Relaxed point defects in NbWO5 (C2/c)

Each is one defect in a periodic cell, named by the atoms that it adds and removes. Nearby atoms may have rearranged, and its site needn't be the most stable one. Unless it was free, the lattice is the bulk crystal's, which may come from another functional.

One W vacancy (Nb16O80W15, net moment 6 μB), relaxed in r2SCAN+U:
111
Lattice="8.4439 6.2413 0.0425 8.4439 -6.2413 0.0425 14.6575 0 -12.9435" pbc="T T T"
O 18.637 1.225 -12.698
O 22.919 3.6 -12.73
O 27.104 1.259 -12.586
O 16.467 -0.389 -12.213
O 20.542 -3.275 -12.021
O 22.6 -1.479 -12.001
O 24.915 -0.287 -12.049
O 20.433 2.98 -11.906
Nb 17.958 -0.337 -11.41
O 18.001 3.715 -11.363
Nb 22.193 -3.262 -11.286
O 18.134 -2.499 -11.322
Nb 26.546 -0.343 -11.28
O 22.473 1.011 -11.342
Nb 22.112 3.001 -11.17
O 22.336 -5.245 -11.116
O 20.05 -0.18 -10.721
O 28.413 -0.247 -10.536
O 24.056 2.993 -10.362
O 24.015 -3.202 -10.271
O 17.604 1.102 -10.018
O 26.083 1.097 -9.961
O 21.838 4.385 -9.887
W 17.225 -3.257 -9.7
O 21.612 -2.148 -9.73
W 21.476 0.006 -9.709
W 13.148 0.131 -9.745
W 17.222 2.971 -9.68
O 17.219 -1.208 -9.562
O 25.757 -1.211 -9.509
O 21.34 1.944 -9.294
O 23.322 0.043 -8.992
O 12.585 1.656 -8.964
O 14.849 0.145 -8.863
O 19.031 3.265 -8.86
O 18.953 -2.943 -8.758
Nb 25.017 0.047 -8.256
Nb 16.682 0.041 -8.205
O 16.542 -4.127 -8.012
Nb 20.595 -2.79 -7.969
O 12.403 -0.824 -8.036
O 20.813 -0.704 -8.027
O 16.593 2.147 -7.97
Nb 20.663 3.375 -8.034
O 9.931 0.225 -7.388
O 14.11 -2.978 -7.294
O 18.378 0.194 -7.274
O 14.076 3.25 -7.289
O 16.209 -1.308 -7.015
O 16.238 4.937 -7.048
O 11.758 2.009 -6.553
O 20.242 2.037 -6.641
W 15.693 -3.141 -6.475
W 11.474 0.031 -6.512
W 15.666 3.122 -6.493
O 11.231 -1.962 -6.277
O 19.815 -1.964 -6.28
W 20.042 0.066 -6.338
O 15.408 -4.993 -5.807
O 15.321 1.256 -5.835
O 17.476 -3.273 -5.599
O 13.109 -0.233 -5.451
O 21.621 -0.143 -5.466
O 17.387 2.902 -5.517
Nb 10.675 -3.269 -4.974
Nb 10.726 2.852 -4.95
O 15.008 4.125 -4.864
O 15.012 -2.179 -4.842
O 10.705 0.754 -4.814
Nb 14.784 -0.08 -4.667
O 19.196 0.929 -4.731
Nb 6.552 -0.063 -4.583
O 16.753 -0.24 -4.076
O 12.595 2.899 -4.081
O 12.528 -3.195 -4.028
O 19.059 -1.628 -3.925
O 8.244 -0.073 -3.809
O 10.221 -1.963 -3.584
W 14.124 -2.999 -3.251
O 5.826 1.204 -3.325
O 14.455 1.202 -3.271
W 14.149 3.256 -3.267
W 18.304 -0.134 -3.2
W 10.107 0.012 -3.116
O 9.909 2.16 -3.057
O 5.513 -1.099 -2.871
O 14.055 -1.101 -2.8
O 9.602 -4.548 -2.719
O 7.465 -2.923 -2.516
O 7.485 3.174 -2.483
O 3.241 0.274 -2.342
O 11.599 0.16 -2.197
O 9.317 5.202 -1.76
Nb 9.125 -3.029 -1.695
Nb 4.863 0.343 -1.594
Nb 9.071 3.245 -1.563
O 9.173 -0.999 -1.459
O 5.131 2.475 -1.513
O 13.553 2.49 -1.507
Nb 13.697 0.358 -1.429
O 11.071 -2.987 -0.983
O 11.051 3.332 -0.893
O 6.802 0.278 -0.813
O 9.219 1.498 -0.678
O 15.17 0.298 -0.602
O 4.514 -1.219 -0.286
O 12.924 -1.229 -0.182
O 8.593 -3.609 -0.068
W 12.561 -3.085 -0.008
W 8.372 0.025 0.001
W 12.566 3.123 -0.01

One Nb vacancy (Nb15O80W16, net moment 5 μB), relaxed in r2SCAN+U:
111
Lattice="8.4439 6.2413 0.0425 8.4439 -6.2413 0.0425 14.6575 0 -12.9435" pbc="T T T"
W 18.919 3.113 -12.861
W 19.13 -3.092 -12.799
O 22.769 -2.059 -12.795
O 18.726 0.984 -12.739
O 27.088 1.153 -12.746
O 22.895 4.213 -12.546
O 16.352 -0.239 -12.119
O 20.544 2.87 -12.111
O 24.748 -0.308 -12.044
O 20.463 -3.406 -11.789
Nb 26.502 -0.177 -11.472
O 18.052 -2.313 -11.354
Nb 18.007 -0.121 -11.345
O 13.925 0.333 -11.296
O 26.574 -2.23 -11.187
O 22.416 0.468 -11.233
Nb 22.433 2.753 -11.218
O 24.092 -3.322 -10.597
O 19.922 -0.377 -10.614
O 28.296 -0.223 -10.518
O 24.057 2.868 -10.401
O 26.124 1.206 -10.206
O 17.713 1.215 -10.133
O 21.755 4.234 -9.988
O 21.835 -2.081 -9.778
W 21.507 -0.361 -9.755
W 12.966 -0.013 -9.731
W 17.073 3.112 -9.747
W 17.465 -3.19 -9.641
O 21.318 1.866 -9.611
O 17.053 -1.201 -9.317
O 25.34 -1.241 -9.067
O 12.671 1.638 -9.071
O 19.045 -2.943 -8.846
O 14.714 0.049 -8.788
O 19.008 3.264 -8.794
O 23.101 0.183 -8.702
Nb 20.739 3.218 -8.361
O 16.598 -4.082 -8.07
O 12.295 -0.921 -8.08
O 20.743 -0.693 -8.07
Nb 16.383 0.04 -8.052
O 16.492 2.108 -8.057
Nb 20.898 -2.908 -7.89
Nb 24.77 0.102 -7.911
O 14.186 -2.927 -7.394
O 9.871 0.22 -7.364
O 14.15 3.365 -7.32
O 18.288 0.166 -7.205
O 20.429 1.95 -6.888
O 11.869 1.967 -6.668
O 15.997 -1.117 -6.611
W 15.684 -3.164 -6.481
W 11.396 -0.006 -6.485
W 19.912 0.143 -6.491
O 15.992 5.082 -6.542
O 19.89 -1.953 -6.297
W 15.924 3.018 -6.342
O 15.508 -5.067 -6.04
O 15.343 1.219 -5.95
O 11.106 -1.816 -5.849
O 17.522 -3.253 -5.66
O 13.179 -0.25 -5.566
O 21.672 -0.229 -5.565
O 17.518 2.864 -5.599
Nb 10.794 3.019 -5.024
Nb 6.42 -0.302 -4.864
O 15.056 -2.339 -4.783
Nb 14.811 -0.251 -4.777
O 10.753 0.923 -4.823
O 19.304 0.905 -4.774
O 15.008 3.869 -4.82
Nb 10.888 -3.224 -4.609
O 12.617 -3.287 -4.083
O 8.327 -0.2 -4.039
O 16.763 -0.121 -3.98
O 12.6 2.916 -3.995
O 10.46 4.421 -3.812
O 5.983 1.124 -3.437
O 10.252 -1.932 -3.292
W 18.381 -0.02 -3.261
O 14.438 1.089 -3.338
W 9.884 0.135 -3.237
W 14.208 3.087 -3.187
W 14.373 -3.122 -3.087
O 5.617 -1.147 -3.05
O 9.873 -4.255 -2.951
O 13.959 -1.182 -2.931
O 9.643 1.965 -2.695
O 7.531 -2.944 -2.407
O 3.252 0.111 -2.36
O 11.707 0.235 -2.418
O 7.444 3.263 -2.24
Nb 4.964 0.25 -1.763
Nb 9.303 -2.905 -1.662
O 13.333 -3.938 -1.601
Nb 13.359 0.24 -1.636
O 9.241 5.302 -1.579
O 9.317 -0.692 -1.523
O 13.575 2.308 -1.472
Nb 9.294 3.217 -1.23
O 6.805 0.191 -0.813
O 15.169 -0.011 -0.731
O 11.014 3.245 -0.728
O 8.815 -4.641 -0.619
O 10.901 -3.036 -0.636
O 4.775 -1.435 -0.541
O 12.832 -1.199 -0.279
W 8.318 -0.327 0.03
W 16.817 -0.024 0.009
O 8.665 1.866 -0.016
